Relaxed structures: Fd-3m LaPt2(100) on I41/amd TiO2(112)

1 cell of LaPt2(100) on 1 of TiO2(112), with [01-1] along [1-10]; the film is strained by −1.0% and −2.9% in the plane and +2.7% along its normal. The learned potential PET-MAD placed the film on the substrate, for up to three pairs of terminations. DFT then relaxed up to 6 Å on each side of the interface, with the rest of the substrate held and the rest of the film rigid, and the same atoms of each slab alone.

The interface (6 La, 32 O, 12 Pt and 16 Ti atoms), relaxed in r2SCAN+rVV10:
66
Lattice="5.3533 0 0 0 5.4594 0 0 0 43.2" pbc="T T F"
O 5.276 2.22 6.837
O 4.09 4.95 6.839
Ti 4.228 1.005 7.824
Ti 5.136 3.733 7.824
O 0.067 0.151 8.818
O 3.947 2.88 8.819
O 2.679 0.786 9.079
O 1.334 3.515 9.081
Ti 2.595 2.453 10.106
Ti 1.419 5.182 10.103
O 1.326 1.464 11.072
O 2.688 4.193 11.073
O 3.99 2.121 11.457
O 0.023 4.851 11.455
Ti 0 1.102 12.418
Ti 4.015 3.832 12.418
O 4.015 0.102 13.391
O 0 2.831 13.391
O 1.338 0.79 13.778
O 2.677 3.52 13.778
Ti 1.338 2.519 14.751
Ti 2.677 5.249 14.751
O 2.677 1.519 15.724
O 1.338 4.249 15.724
O 0 2.208 16.111
O 4.015 4.937 16.111
Ti 4.015 1.207 17.084
Ti 0 3.937 17.084
O 0 0.207 18.056
O 4.015 2.937 18.056
O 2.677 0.895 18.444
O 1.338 3.625 18.444
Ti 2.677 2.625 19.417
Ti 1.338 5.354 19.417
O 1.321 1.615 20.423
O 2.71 4.348 20.399
O 3.981 2.245 20.835
O 0.029 4.986 20.792
Ti 5.286 1.243 21.745
Ti 4.057 4.021 21.694
O 4.124 0.153 22.848
O 5.31 2.928 22.892
O 1.315 0.799 23.076
O 2.734 3.742 23.067
Ti 1.618 2.518 23.864
Ti 2.532 5.405 24.117
O 3.163 1.736 24.605
O 1.456 4.032 25.11
La 4.546 3.461 25.321
Pt 3.373 0.728 26.587
Pt 0.686 1.151 26.576
La 1.887 3.706 27.534
Pt 4.546 2.343 28.562
Pt 4.702 5.055 28.558
La 1.984 0.973 29.518
Pt 0.653 3.706 30.525
Pt 3.327 3.726 30.563
La 4.653 0.986 31.547
Pt 1.974 2.356 32.504
Pt 1.969 5.074 32.505
La 4.65 3.718 33.633
Pt 0.649 0.987 34.447
Pt 3.306 0.983 34.439
La 1.967 3.726 36.114
Pt 4.648 2.412 36.324
Pt 4.649 5.045 36.336

The strained slab of Fd-3m LaPt2(100) alone (6 La and 12 Pt atoms), relaxed in r2SCAN+rVV10:
18
Lattice="5.3533 0 0 0 5.4594 0 0 0 24" pbc="T T F"
La 4.593 4.138 6.745
Pt 0.62 1.032 7.696
Pt 3.204 1.019 7.707
La 1.916 3.748 8.756
Pt 4.592 2.494 9.562
Pt 4.6 5.198 9.713
La 1.922 1.023 10.686
Pt 0.579 3.745 11.656
Pt 3.261 3.749 11.657
La 4.6 1.032 12.672
Pt 1.921 2.402 13.629
Pt 1.917 5.12 13.629
La 4.597 3.765 14.757
Pt 0.596 1.033 15.572
Pt 3.253 1.029 15.563
La 1.914 3.772 17.239
Pt 4.596 2.458 17.449
Pt 4.596 5.091 17.461

The interface (6 La, 32 O, 12 Pt and 16 Ti atoms), relaxed in r2SCAN+rVV10:
66
Lattice="5.3533 0 0 0 5.4594 0 0 0 44.8" pbc="T T F"
O 5.276 2.22 6.911
O 4.09 4.95 6.912
Ti 4.228 1.005 7.898
Ti 5.136 3.733 7.897
O 0.067 0.151 8.891
O 3.947 2.88 8.893
O 2.679 0.786 9.153
O 1.334 3.515 9.155
Ti 2.595 2.453 10.18
Ti 1.419 5.182 10.177
O 1.326 1.464 11.146
O 2.688 4.193 11.147
O 3.99 2.121 11.53
O 0.023 4.851 11.529
Ti 0 1.102 12.492
Ti 4.015 3.832 12.492
O 4.015 0.102 13.464
O 0 2.831 13.464
O 1.338 0.79 13.852
O 2.677 3.52 13.852
Ti 1.338 2.519 14.824
Ti 2.677 5.249 14.824
O 2.677 1.519 15.797
O 1.338 4.249 15.797
O 0 2.208 16.185
O 4.015 4.937 16.185
Ti 4.015 1.207 17.157
Ti 0 3.937 17.157
O 0 0.207 18.13
O 4.015 2.937 18.13
O 2.677 0.895 18.517
O 1.338 3.625 18.517
Ti 2.677 2.625 19.49
Ti 1.338 5.354 19.49
O 1.267 1.638 20.396
O 2.669 4.362 20.498
O 3.986 2.305 20.887
O 5.353 5.006 20.885
Ti 0.019 1.281 21.845
Ti 4.027 4.037 21.795
O 1.52 1.079 22.945
O 5.212 2.943 22.918
O 4.145 0.252 22.976
O 2.705 3.744 23.199
Ti 1.353 2.866 24.027
Ti 2.599 0.053 24.128
O 1.129 4.466 24.954
O 1.887 1.627 25.285
Pt 3.505 4.565 26.631
La 0.752 0.375 26.847
Pt 4.832 2.982 28.395
Pt 2.197 3.021 28.473
La 3.471 0.362 29.227
Pt 0.788 1.637 30.331
Pt 0.775 4.378 30.373
La 3.468 3.051 31.292
Pt 2.13 0.319 32.309
Pt 4.807 0.316 32.318
La 0.788 3.06 33.331
Pt 3.464 1.655 34.309
Pt 3.463 4.394 34.316
La 0.79 0.359 35.322
Pt 2.114 2.974 36.283
Pt 4.819 2.974 36.275
La 3.465 0.594 37.61
Pt 0.783 4.737 37.868

The strained slab of Fd-3m LaPt2(100) alone (6 La and 12 Pt atoms), relaxed in r2SCAN+rVV10:
18
Lattice="5.3533 0 0 0 5.4594 0 0 0 25.6" pbc="T T F"
Pt 3.449 4.813 7.281
La 0.771 0.613 7.558
Pt 4.768 3.034 8.85
Pt 2.13 3.033 8.851
La 3.449 0.427 9.839
Pt 0.77 1.74 10.82
Pt 0.771 4.476 10.783
La 3.449 3.114 11.816
Pt 2.114 0.374 12.789
Pt 4.791 0.371 12.799
La 0.773 3.116 13.811
Pt 3.448 1.711 14.789
Pt 3.447 4.45 14.797
La 0.774 0.414 15.803
Pt 2.098 3.029 16.764
Pt 4.803 3.029 16.756
La 3.449 0.65 18.091
Pt 0.767 4.793 18.349

The interface (6 La, 32 O, 12 Pt and 16 Ti atoms), relaxed in r2SCAN+rVV10:
66
Lattice="5.3533 0 0 0 5.4594 0 0 0 44.8" pbc="T T F"
O 5.276 2.22 7.06
O 4.09 4.95 7.062
Ti 4.228 1.005 8.048
Ti 5.136 3.733 8.047
O 0.067 0.151 9.041
O 3.947 2.88 9.042
O 2.679 0.786 9.303
O 1.334 3.515 9.304
Ti 2.595 2.453 10.33
Ti 1.419 5.182 10.326
O 1.326 1.464 11.295
O 2.688 4.193 11.297
O 3.99 2.121 11.68
O 0.023 4.851 11.679
Ti 0 1.102 12.641
Ti 4.015 3.832 12.641
O 4.015 0.102 13.614
O 0 2.831 13.614
O 1.338 0.79 14.001
O 2.677 3.52 14.001
Ti 1.338 2.519 14.974
Ti 2.677 5.249 14.974
O 2.677 1.519 15.947
O 1.338 4.249 15.947
O 0 2.208 16.334
O 4.015 4.937 16.334
Ti 4.015 1.207 17.307
Ti 0 3.937 17.307
O 0 0.207 18.28
O 4.015 2.937 18.28
O 2.677 0.895 18.667
O 1.338 3.625 18.667
Ti 2.677 2.625 19.64
Ti 1.338 5.354 19.64
O 2.75 4.361 20.544
O 1.352 1.605 20.672
O 4.002 2.26 21.03
O 0.035 5.009 21.026
Ti 4.068 4.031 21.913
Ti 5.309 1.276 22.013
O 5.281 2.966 23.003
O 4.096 0.222 23.06
O 2.566 3.882 23.096
O 1.27 0.895 23.462
Ti 1.553 2.775 24.031
Ti 2.65 0.049 24.388
O 3 1.885 24.918
O 1.468 4.023 25.357
Pt 1.273 0.052 26.949
Pt 3.994 5.426 26.892
La 2.835 2.733 27.064
Pt 0.09 1.453 28.81
Pt 5.317 4.157 28.908
La 2.686 0.029 29.629
Pt 3.963 2.673 30.739
Pt 1.281 2.785 30.842
La 5.336 0.024 31.744
Pt 2.675 1.382 32.748
Pt 2.672 4.112 32.752
La 5.35 2.751 33.724
Pt 1.345 0.018 34.773
Pt 4.007 0.018 34.767
La 2.67 2.745 35.736
Pt 0.001 1.422 36.716
Pt 5.349 4.066 36.705
La 2.675 0.014 37.688

The strained slab of Fd-3m LaPt2(100) alone (6 La and 12 Pt atoms), relaxed in r2SCAN+rVV10:
18
Lattice="5.3533 0 0 0 5.4594 0 0 0 24" pbc="T T F"
Pt 1.373 5.444 6.657
Pt 3.999 5.444 6.657
La 2.683 2.716 6.957
Pt 0.009 1.358 8.534
Pt 0.01 4.069 8.532
La 2.688 5.445 9.363
Pt 1.348 2.715 10.468
Pt 4.034 2.716 10.476
La 0.012 5.445 11.443
Pt 2.688 1.347 12.436
Pt 2.685 4.077 12.44
La 0.01 2.716 13.412
Pt 1.359 5.443 14.461
Pt 4.02 5.443 14.455
La 2.683 2.71 15.424
Pt 0.014 1.387 16.404
Pt 0.008 4.031 16.393
La 2.688 5.438 17.376
